Relaxed structures from a DFT study of an O vacancy near the interface of amorphous HfO2 on amorphous InGa3Zn2O8

They can include metastable forms and reference structures, such as a clean host or a free molecule. Learned potentials proposed many of the starting structures, and made any amorphous part.

A periodic cell (Ga60Hf80In20O319Zn40), relaxed in HSE06:
519
Lattice="11 11 0 -11 11 0 0 0 25.96" pbc="T T T"
O -4.747 8.408 0.026
Ga 0.864 4.868 0.189
Ga 0.864 15.844 0.153
O 0.608 1.348 0.402
O 0.648 12.362 0.426
Ga -9.205 9.368 0.537
Ga 1.813 9.381 0.601
O 4.291 11.006 0.646
O 4.501 5.717 0.721
O -6.739 11.001 0.663
O 4.471 16.768 0.748
O 0.497 8.107 0.84
O 0.573 19.014 0.753
O -0.725 5.866 0.942
O -7.577 8.471 0.923
O -0.758 16.819 0.93
O 3.454 8.462 0.971
Zn -6.251 12.899 0.988
Zn 4.732 12.909 0.996
In -1.259 2.468 1.125
In -1.238 13.44 1.119
O 7.764 9.962 1.233
O -3.29 9.978 1.306
Zn 7.193 8.007 1.567
O -3.829 16.887 1.639
O 1.844 5.54 1.671
O -3.836 5.88 1.721
Zn -3.714 11.862 1.696
Zn 7.282 11.863 1.667
O 1.766 16.497 1.682
Zn -3.942 7.99 1.803
In -1.217 9.816 1.849
In 9.799 9.887 1.815
O -9.996 10.367 1.914
O 1.028 10.384 1.977
Zn -5.361 15.595 2.02
Ga -6.537 9.78 2.095
Ga 4.537 9.769 2.058
O -4.803 13.652 2.141
O 6.181 13.652 2.126
Zn 5.656 15.618 2.07
Ga -9.625 12.31 2.159
Ga 1.403 12.297 2.178
O 3.143 13.031 2.215
O -7.872 13.054 2.182
Ga 0.455 17.781 2.221
Ga 0.516 6.783 2.261
O -1.883 18.785 2.266
O 0.553 3.043 2.377
O -1.992 7.799 2.361
O 0.56 14.038 2.442
Ga -2.129 16.618 2.397
O -2.11 3.771 2.549
Ga -2.109 5.661 2.546
O -1.661 11.872 2.491
O 9.268 11.895 2.539
In 3.407 17.779 2.47
In 3.465 6.831 2.627
O -2.11 14.757 2.563
Zn 2.62 3.885 2.688
Zn 2.585 14.839 2.738
O 5.358 8 2.79
O -5.819 8.091 2.868
O 5.82 11.017 2.886
O -5.252 11.064 2.977
O 1.698 7.889 3.142
O 1.632 18.839 3.163
O 4.225 4.972 3.413
O 3.369 10.155 3.429
O 4.179 15.925 3.374
O -0.399 5.799 3.542
O -7.721 10.183 3.451
Zn -3.479 13.902 3.617
Zn 7.492 13.966 3.569
O -0.55 16.86 3.589
Ga -9.559 9.674 3.736
Zn -6.979 12.014 3.685
Zn 4.07 11.967 3.736
Ga 1.536 9.673 3.76
Ga 0.129 4.06 3.884
Ga 0.104 15.101 3.914
O -0.627 20.658 3.944
O -0.71 9.653 3.997
O -9.903 11.777 4.073
O 1.181 11.752 4.108
Ga 6.348 7.432 4.232
O -3.131 17.201 4.217
O -2.803 6.085 4.313
Ga 6.769 10.536 4.357
In -1.625 18.855 4.418
O 1.878 4.186 4.546
In -1.962 7.992 4.517
O 7.447 8.868 4.514
Ga -4.27 10.665 4.46
In -0.911 11.793 4.528
In 9.987 11.818 4.592
O 1.827 15.376 4.568
Ga -5.577 7.887 4.713
O -3.927 8.899 4.66
O -2.983 11.967 4.947
O 3.457 17.922 4.875
O 3.245 6.848 5.007
O -0.797 13.978 5.049
O 6.565 14.631 5.046
O -0.795 2.983 5.059
O 7.926 11.783 5.11
O -4.425 14.587 5.096
Ga 3.365 5.049 5.218
Ga 3.434 16.075 5.166
O -7.312 12.917 5.281
O 3.671 12.993 5.253
Ga -3.776 5.22 5.561
O 1.688 9.358 5.617
O 1.581 20.308 5.598
O -5.108 6.455 5.72
O 5.822 6.533 5.713
Ga -3.892 16.194 5.652
O 5.613 10.842 5.761
O -5.129 11.23 5.982
In -9.113 12.253 6.004
In 1.952 12.174 6.06
Zn 5.083 13.91 6.129
Ga 2.742 19.042 6.127
Ga 2.868 8.091 6.241
Zn -5.948 13.864 6.179
O -6.444 8.701 6.335
O -1.201 18.844 6.432
O -1.289 7.949 6.476
O -0.181 0.368 6.6
O -0.195 11.31 6.569
Zn 0.071 9.299 6.699
Ga -0.477 3.481 6.808
O 4.099 4.503 6.832
Ga -3.546 12.075 6.776
Ga -0.539 14.361 6.824
O 4.069 15.524 6.822
Zn 0.006 20.352 6.754
Ga 7.021 11.582 6.856
Ga 4.587 9.924 7.034
Ga -6.27 10.383 7.112
O -0.399 5.251 7.2
O 1.159 2.743 7.256
O -3.029 5.176 7.264
Zn 5.457 7.482 7.312
O 1.074 13.609 7.311
O -0.455 16.115 7.289
O -3.031 16.164 7.262
Zn -5.358 7.245 7.418
O -7.98 11.007 7.387
O 3.078 11.003 7.452
O 6.318 13.178 7.474
Ga -1.852 6.605 7.602
O -4.669 13.306 7.573
O -1.9 13.3 7.599
Ga -1.869 17.598 7.615
O 2.063 18.393 7.701
O -1.708 2.501 7.763
O 1.995 7.53 7.787
O -2.695 10.742 7.801
O 8.386 10.69 7.793
O -3.609 7.631 8.235
O 7.343 7.628 8.164
Ga -1.076 11.599 8.219
Ga 9.847 11.773 8.184
Zn 0.934 5.947 8.289
O 5.932 10.446 8.259
Zn 0.931 16.876 8.264
In -3.323 3.532 8.613
O -5.227 10.385 8.607
O 0.402 9.841 8.698
In -3.306 14.578 8.691
O 0.454 20.74 8.678
Ga 4.213 4.661 8.75
O 4.527 6.667 8.837
Ga 7.485 9.367 8.836
Ga 4.206 15.662 8.751
O -6.455 6.643 8.893
Ga -3.56 9.396 8.857
Ga -8.79 10.334 8.903
Ga 2.219 10.341 8.938
Zn 1.777 2.651 9.002
Zn 1.766 13.647 9.033
Zn 5.392 12.514 9.093
O -0.809 6.886 9.224
Zn -5.535 12.532 9.188
O -7.222 13.868 9.158
O 3.767 13.869 9.154
O -0.813 17.872 9.206
Ga 2.849 18.376 9.445
Ga 2.853 7.394 9.477
O -4.99 15.632 9.522
O 6.025 15.607 9.496
O 2.376 5.469 9.602
O -7.544 9.162 9.584
O 3.486 9.182 9.64
O 2.372 16.445 9.59
Ga -0.281 8.683 10.021
O -9.062 11.779 9.961
O 1.951 11.78 10.008
O -1.109 11.983 10.047
Ga -0.26 19.669 10.024
In 6.306 6.648 10.089
O -2.058 9.308 10.132
O 8.953 9.259 10.136
O 9.861 11.942 10.053
O 7.122 13.024 10.053
O -3.838 13.052 10.115
In -4.665 6.613 10.168
O 6.398 8.881 10.412
O -2.142 15.149 10.449
O -2.16 4.139 10.462
O -4.578 8.819 10.482
O 1.339 7.843 10.62
O 1.342 18.789 10.611
O 1.114 3.141 10.742
Ga -1.462 5.845 10.679
Ga -6.137 9.87 10.673
O 4.808 11.644 10.682
Ga -1.465 16.861 10.681
Ga 4.834 9.846 10.797
O -6.188 11.688 10.771
O 1.09 14.158 10.752
Ga -2.702 11.931 11.024
Ga 8.254 11.923 10.999
Zn -10.538 11.443 11.115
Zn 0.466 11.437 11.144
O -2.902 17.841 11.123
O -2.863 6.843 11.175
In -7.694 12.993 11.195
In 3.34 12.977 11.203
Ga 1.837 4.791 11.399
Ga 1.83 15.801 11.394
Zn 7.217 14.466 11.524
Zn -3.744 14.477 11.583
O 3.534 4.017 11.69
O -0.029 5.317 11.685
Ga -3.055 8.796 11.679
Ga 7.926 8.788 11.658
O 3.517 14.998 11.694
O -0.041 16.332 11.7
O 5.105 6.677 11.817
O 0.116 20.591 11.849
O -5.896 6.641 11.852
O 0.078 9.596 11.866
In -0.745 3.132 12.004
In -0.712 14.139 12.045
O -3.312 10.681 12.217
O 7.647 10.664 12.191
O -6.488 9.348 12.382
Ga 4.734 5.067 12.5
Ga 1.123 8.032 12.507
O 4.567 9.36 12.495
O -2.624 13.095 12.511
O 8.331 13.08 12.486
Ga 4.714 16.039 12.525
Ga 1.15 19.023 12.496
O -0.006 1.296 12.812
O 2.105 6.326 12.825
O 0.011 12.288 12.836
O 2.114 17.306 12.825
O 2.86 11.948 12.934
O -8.174 11.955 12.925
O -4.774 15.126 12.98
O 6.198 15.069 12.961
Zn -5.309 8.033 13.175
Zn 5.722 7.977 13.22
O 1.297 3.726 13.319
O 7.617 8.213 13.346
O 1.279 14.716 13.341
O -0.413 7.393 13.413
O -3.406 8.236 13.366
O -0.393 18.407 13.419
Zn -0.611 10.411 13.479
Zn 10.408 10.411 13.456
Zn -7.539 10.223 13.62
Zn 3.438 10.211 13.681
O -1.279 4.169 13.805
O -1.289 15.195 13.821
Hf 0.252 5.506 13.86
Hf 0.256 16.515 13.876
Hf 1.569 1.953 14.087
O 2.102 8.615 14.068
Hf -3.573 11.796 14.099
Hf 7.415 11.783 14.076
Hf 1.592 12.942 14.103
O 2.119 19.606 14.06
O 4.302 5.251 14.349
O 4.305 16.234 14.37
Zn -2.087 7.447 14.526
Zn -2.054 18.479 14.533
Hf 3.17 6.918 14.712
O -2.069 10.675 14.741
O 8.936 10.67 14.703
O -5.256 13.03 14.718
O 5.74 13 14.718
Hf 3.187 17.915 14.712
O -6.071 7.928 14.963
O 4.927 7.906 14.986
Hf -5.274 15.02 15.045
Hf 5.734 14.992 15.039
O -10.465 10.775 15.061
O 0.536 10.769 15.067
O -4.873 10.615 15.271
O 6.131 10.596 15.278
O -2.505 13.126 15.344
O 8.478 13.112 15.324
O 1.661 5.665 15.361
O 1.665 16.672 15.37
O -7.692 10.576 15.521
O -7.964 13.443 15.496
O 3.061 13.443 15.5
O -3.67 5.027 15.574
O -0.924 5.923 15.605
O 3.287 10.578 15.566
O -3.678 16.045 15.611
O -0.916 16.938 15.625
O 0.411 2.182 15.749
Hf -1.865 4.064 15.799
O 0.442 13.166 15.765
Hf -1.867 15.084 15.817
Hf -9.413 9.444 16.147
Hf -1.037 11.839 16.111
Hf 9.948 11.833 16.09
Hf -6.396 11.985 16.106
Hf 4.62 11.964 16.127
O -3.029 18.895 16.149
O -3.047 7.871 16.158
Hf 1.559 9.442 16.181
Hf -4.833 8.849 16.423
Hf 6.17 8.842 16.436
O 2.705 7.668 16.606
O 2.718 18.668 16.6
O -0.01 8.082 16.713
O 0.006 19.1 16.717
O -5.597 14.944 17.038
O 5.423 14.941 17.033
Hf 1.826 2.975 17.147
O -0.044 4.103 17.056
Hf 0.671 6.176 17.07
O -0.04 15.093 17.059
Hf 0.682 17.187 17.083
Hf 1.846 13.974 17.152
O -5.514 7.172 17.547
O -0.869 10.363 17.496
O 10.091 10.377 17.497
O 5.496 7.171 17.572
O -5.063 12.194 17.613
O 5.969 12.201 17.616
O -2.553 4.276 17.713
Hf -1.867 8.481 17.741
O -2.551 15.251 17.734
Hf -1.862 19.479 17.748
Hf -4.152 5.609 17.8
Hf -4.15 16.594 17.819
O -1.463 1.841 17.864
O -6.048 9.688 17.928
O -3.506 9.69 17.89
O 4.937 9.706 17.908
O 7.482 9.662 17.913
O -8.83 10.077 17.887
O 2.149 10.06 17.924
O -1.459 12.807 17.892
O -7.509 12.865 17.884
O 3.516 12.858 17.886
O 2.168 4.816 18.006
O 2.18 15.815 18.01
Hf -7.313 8.065 18.437
Hf 3.69 8.069 18.44
O 1.046 1.754 18.551
O 1.079 12.762 18.559
O -2.761 6.841 18.686
O -2.751 17.819 18.681
Hf -5.732 13.82 18.803
Hf 5.29 13.828 18.805
Hf -0.947 3.653 18.901
O -0.246 5.762 18.911
Hf -0.93 14.62 18.91
O -0.238 16.735 18.917
O 1.668 7.51 19.002
O 1.661 18.493 18.988
Hf -4.604 10.918 19.207
Hf 6.418 10.927 19.211
Hf 10.095 11.436 19.231
Hf -0.931 11.384 19.259
Hf -8.33 11.483 19.312
Hf 2.688 11.487 19.315
O -4.894 15.721 19.445
O 6.089 15.752 19.424
O -0.865 8.441 19.546
O -0.863 19.399 19.547
O 3.835 6.418 19.658
O 3.837 17.432 19.666
O -4.097 13.076 19.8
O 6.924 13.094 19.809
Hf 1.78 5.62 19.916
Hf 1.782 16.602 19.919
O -6.383 11.925 19.984
O 4.642 11.926 19.984
O -7.737 9.402 20.092
O 3.285 9.404 20.097
O -2.654 10.79 20.11
O 8.38 10.806 20.089
O -10.215 10.761 20.151
O 0.784 10.783 20.191
O 0.733 3.897 20.317
O -2.136 4.529 20.277
O 0.746 14.871 20.328
O -2.114 15.498 20.302
Hf -1.544 6.51 20.448
O -1.1 13.045 20.446
O -6.813 14.435 20.436
O 4.202 14.432 20.436
Hf -1.535 17.484 20.447
O -1.122 2.082 20.451
Hf 0.972 8.766 20.508
Hf 0.963 19.755 20.507
O -4.874 9.744 20.927
O 6.155 9.743 20.909
O -8.648 12.596 21.128
O 2.39 12.574 21.134
Hf 4.724 5.32 21.189
Hf 4.737 16.319 21.176
O 0.404 6.796 21.271
O -2.952 7.69 21.328
Hf -3.445 14.279 21.269
Hf 7.599 14.274 21.286
O 0.409 17.767 21.269
O -2.93 18.679 21.318
Hf 0.559 2.3 21.535
Hf 0.585 13.247 21.517
O 2.651 5.603 21.746
O 2.66 16.583 21.743
Hf -2.921 9.633 21.805
Hf 8.126 9.628 21.768
Hf -6.636 9.045 21.872
Hf 4.387 9.051 21.87
O -0.761 9.48 21.929
O -0.708 20.474 21.907
O -4.371 4.918 21.986
O -5.722 7.18 22.015
O 5.286 7.186 21.992
Hf -6.807 13.008 21.998
Hf 4.226 13.001 22
O -4.379 15.925 21.993
O 2.28 8.446 22.141
O 2.281 19.426 22.14
O -1.876 5.734 22.493
O -6.773 10.966 22.531
O 4.271 10.963 22.533
O -4.797 13.155 22.512
O 6.232 13.164 22.517
O -1.882 16.733 22.535
O -2.3 2.821 22.93
O -2.318 13.788 22.89
O -6.781 14.971 22.898
O 4.237 14.966 22.9
Hf -3.784 17.709 22.95
Hf -3.778 6.688 22.953
O 0.477 3.478 23.134
Hf 1.625 6.781 23.071
O 0.495 14.43 23.12
Hf 1.629 17.756 23.065
O 0.429 0.95 23.234
O 0.43 11.916 23.248
O 7.136 8.763 23.412
O -3.858 8.725 23.473
O 8.698 10.743 23.459
O -2.358 10.756 23.495
Hf -0.37 10.149 23.733
Hf -0.308 21.148 23.719
Hf -1.309 15.307 23.806
Hf -1.331 4.375 23.855
O 0.32 19.19 23.927
O 0.331 8.223 23.968
O -6.75 8.929 24.026
O 4.235 8.908 24.021
O -7.846 12.718 24.03
O 3.172 12.7 24.017
O 5.758 5.99 24.45
O 3.081 6.36 24.416
Hf -3.905 13.218 24.402
Hf 7.093 13.25 24.417
O 3.09 17.36 24.409
O 0.302 5.805 24.508
O -5.225 5.979 24.484
O 0.289 16.778 24.497
Hf -7.082 10.87 24.559
Hf 3.936 10.851 24.564
Hf 1.253 2.185 24.684
O -2.556 6.686 24.747
O -4.921 11.325 24.714
O 6.109 11.338 24.697
Hf 1.285 13.148 24.683
Hf 4.121 4.486 24.782
Hf 4.134 15.496 24.771
O -2.616 17.786 24.78
O -9.094 10.307 24.942
O -2.988 4 25.008
O 1.945 10.319 25.006
O -2.968 14.982 24.971
Hf -3.519 9.934 25.141
Hf 7.516 9.959 25.068
Hf -0.808 7.374 25.395
Hf 4.586 7.447 25.39
Hf -6.392 7.464 25.373
O -5.58 14.022 25.401
O 5.408 14.027 25.406
Hf -0.813 18.373 25.363
O -0.337 3.515 25.535
O 2.315 3.826 25.477
O -1.412 9.428 25.499
O -0.334 14.484 25.521
O 2.325 14.818 25.459
O -1.344 20.447 25.48
Zn -3.804 16.504 25.734
Zn -3.778 5.541 25.816
O 6.226 8.464 25.9
O -2.789 12.371 25.911
O 8.225 12.376 25.905
